Relaxed structures: P4/mmm CoPt(101) on P212121 GeF2(101)

4 cells of CoPt(101) on 1 of GeF2(101), with [1-1-1] along [010]; the film is strained by −1.4% and −4.0% in the plane and +2.9% along its normal. The learned potential PET-MAD placed the film on the substrate, for up to three pairs of terminations. DFT then relaxed up to 6 Å on each side of the interface, with the rest of the substrate held and the rest of the film rigid, and the same atoms of each slab alone.

The interface (24 Co, 40 F, 20 Ge and 24 Pt atoms), relaxed in r2SCAN+rVV10:
108
Lattice="5.0903 0 0 0 9.093 0 0 0 44.8" pbc="T T F"
Ge 0.007 3.523 6.524
F 4.623 0.706 6.781
F 0.475 5.229 6.933
Ge 2.62 6.536 7.405
F 1.383 7.963 7.43
F 1.406 2.871 7.624
F 3.951 3.509 8.119
F 3.936 7.738 8.335
Ge 0.082 0.146 8.374
F 2.955 1.248 9.081
F 2.127 6.017 9.083
Ge 2.575 2.972 9.402
Ge 0.005 5.764 10.514
F 4.619 2.81 10.75
F 0.432 7.471 10.989
F 1.366 1.017 11.548
Ge 2.527 8.628 11.468
F 1.195 5.09 11.831
F 3.74 5.878 12.107
F 3.895 0.846 12.376
Ge 5.051 2.349 12.475
F 3.017 3.438 12.9
F 2.073 8.157 13.211
Ge 2.585 5.166 13.434
Ge 0.04 7.941 14.361
F 4.619 4.95 14.584
F 0.472 0.576 14.894
Ge 2.506 1.665 15.32
F 1.35 3.168 15.419
F 1.195 7.229 15.688
F 3.74 8.017 15.964
F 3.895 2.985 16.233
Ge 5.051 4.488 16.332
F 3.017 5.577 16.757
F 2.073 1.203 17.068
Ge 2.585 7.305 17.291
Ge 0.04 0.987 18.218
F 4.619 7.089 18.441
F 0.472 2.715 18.751
Ge 2.506 3.804 19.177
F 1.35 5.307 19.275
F 1.195 0.275 19.544
F 3.752 1.046 19.868
F 3.88 5.152 20.027
Ge 5.085 6.561 20.179
F 2.967 7.801 20.76
F 2.176 3.333 20.897
Ge 2.47 0.426 21.119
F 0.202 4.83 22.377
Ge 0.11 3.024 22.516
Ge 2.692 5.999 23.227
F 1.261 7.269 23.702
F 3.899 7.473 23.777
F 2.864 1.082 23.93
F 1.408 3.198 23.937
F 3.931 3.37 23.948
F 0.28 0.482 24.387
F 2.704 5.448 24.951
Ge 2.726 2.356 25.129
Ge 0.137 7.977 25.097
Pt 2.87 0.73 27.056
Pt 4.139 3.039 27.077
Co 2.846 5.325 27.105
Pt 1.555 7.581 27.075
Co 1.588 3.008 27.2
Pt 0.275 5.309 27.203
Co 4.113 7.55 27.165
Co 0.347 0.786 27.271
Co 2.858 2.206 29.283
Co 4.157 4.499 29.332
Co 0.322 6.767 29.334
Pt 2.855 6.773 29.345
Co 1.588 9.034 29.317
Pt 0.303 2.232 29.391
Pt 1.617 4.482 29.367
Pt 4.119 9.044 29.372
Pt 1.626 1.412 31.538
Pt 2.899 3.683 31.542
Pt 4.153 5.967 31.543
Pt 0.347 8.233 31.534
Co 4.175 1.409 31.592
Co 0.359 3.692 31.581
Co 1.618 5.954 31.574
Co 2.896 8.231 31.581
Co 0.329 0.64 33.755
Pt 2.874 0.64 33.755
Co 1.602 2.913 33.755
Pt 4.147 2.913 33.755
Pt 0.329 5.186 33.755
Co 2.874 5.186 33.755
Pt 1.602 7.46 33.755
Co 4.147 7.46 33.755
Pt 0.36 2.137 35.988
Co 2.905 2.137 35.988
Pt 1.632 4.41 35.988
Co 4.178 4.41 35.988
Co 0.36 6.684 35.988
Pt 2.905 6.684 35.988
Co 1.632 8.957 35.988
Pt 4.178 8.957 35.988
Pt 1.663 1.361 38.22
Co 4.208 1.361 38.22
Co 0.391 3.634 38.22
Pt 2.936 3.634 38.22
Co 1.663 5.908 38.22
Pt 4.208 5.908 38.22
Pt 0.391 8.181 38.22
Co 2.936 8.181 38.22

The slab of P212121 GeF2(101) alone (40 F and 20 Ge atoms), relaxed in r2SCAN+rVV10:
60
Lattice="5.0903 0 0 0 9.093 0 0 0 32" pbc="T T F"
Ge 0.007 3.523 6.686
F 4.623 0.706 6.944
F 0.475 5.229 7.096
Ge 2.62 6.536 7.567
F 1.383 7.963 7.592
F 1.406 2.871 7.787
F 3.951 3.509 8.281
Ge 0.082 0.146 8.536
F 3.936 7.738 8.498
F 2.955 1.248 9.243
F 2.127 6.017 9.245
Ge 2.575 2.972 9.565
Ge 0.005 5.764 10.677
F 4.619 2.81 10.912
F 0.432 7.471 11.151
Ge 2.527 8.628 11.631
F 1.366 1.017 11.711
F 1.195 5.09 11.993
F 3.74 5.878 12.27
F 3.895 0.846 12.539
Ge 5.051 2.349 12.637
F 3.017 3.438 13.063
F 2.073 8.157 13.374
Ge 2.585 5.166 13.597
Ge 0.04 7.941 14.523
F 4.619 4.95 14.746
F 0.472 0.576 15.057
Ge 2.506 1.665 15.482
F 1.35 3.168 15.581
F 1.195 7.229 15.85
F 3.74 8.017 16.126
F 3.895 2.985 16.395
Ge 5.051 4.488 16.494
F 3.017 5.577 16.92
F 2.073 1.203 17.23
Ge 2.585 7.305 17.453
Ge 0.04 0.987 18.38
F 4.619 7.089 18.603
F 0.472 2.715 18.914
Ge 2.506 3.804 19.339
F 1.35 5.307 19.438
F 1.195 0.275 19.707
F 3.756 1.074 20.029
F 3.905 5.124 20.255
Ge 5.061 6.612 20.347
F 3.005 7.761 20.789
F 2.069 3.34 21.066
Ge 2.565 0.362 21.309
Ge 0.058 3.179 22.403
F 4.655 0.093 22.693
F 0.446 4.907 22.715
Ge 2.631 6.011 23.407
F 1.382 7.489 23.479
F 1.43 2.634 23.677
F 3.971 3.315 24.176
F 3.921 7.288 24.404
Ge 0.06 8.712 24.389
F 3.065 0.956 24.852
F 2.103 5.396 24.987
Ge 2.583 2.657 25.273

The strained slab of P4/mmm CoPt(101) alone (24 Co and 24 Pt atoms), relaxed in r2SCAN+rVV10:
48
Lattice="5.0903 0 0 0 9.093 0 0 0 25.6" pbc="T T F"
Pt 2.875 0.732 7.266
Pt 4.147 3.005 7.266
Pt 0.33 5.279 7.266
Pt 1.602 7.552 7.266
Co 0.359 0.705 7.37
Co 1.631 2.978 7.37
Co 2.904 5.252 7.37
Co 4.176 7.525 7.37
Pt 0.373 2.207 9.526
Co 2.93 2.204 9.456
Pt 1.645 4.48 9.526
Co 4.202 4.477 9.456
Co 0.385 6.75 9.456
Pt 2.918 6.753 9.526
Co 1.657 9.023 9.456
Pt 4.19 9.026 9.526
Pt 1.671 1.422 11.7
Co 4.219 1.423 11.721
Co 0.402 3.696 11.721
Pt 2.943 3.695 11.7
Co 1.674 5.97 11.721
Pt 4.216 5.968 11.7
Pt 0.398 8.242 11.7
Co 2.947 8.243 11.721
Co 0.406 0.653 13.916
Pt 2.951 0.653 13.916
Co 1.679 2.926 13.916
Pt 4.224 2.926 13.916
Pt 0.406 5.199 13.916
Co 2.951 5.199 13.916
Pt 1.679 7.472 13.916
Co 4.224 7.472 13.916
Pt 0.437 2.15 16.148
Co 2.982 2.15 16.148
Pt 1.709 4.423 16.148
Co 4.254 4.423 16.148
Co 0.437 6.696 16.148
Pt 2.982 6.696 16.148
Co 1.709 8.97 16.148
Pt 4.254 8.97 16.148
Pt 1.74 1.374 18.38
Co 4.285 1.374 18.38
Co 0.467 3.647 18.38
Pt 3.013 3.647 18.38
Co 1.74 5.92 18.38
Pt 4.285 5.92 18.38
Pt 0.467 8.193 18.38
Co 3.013 8.193 18.38
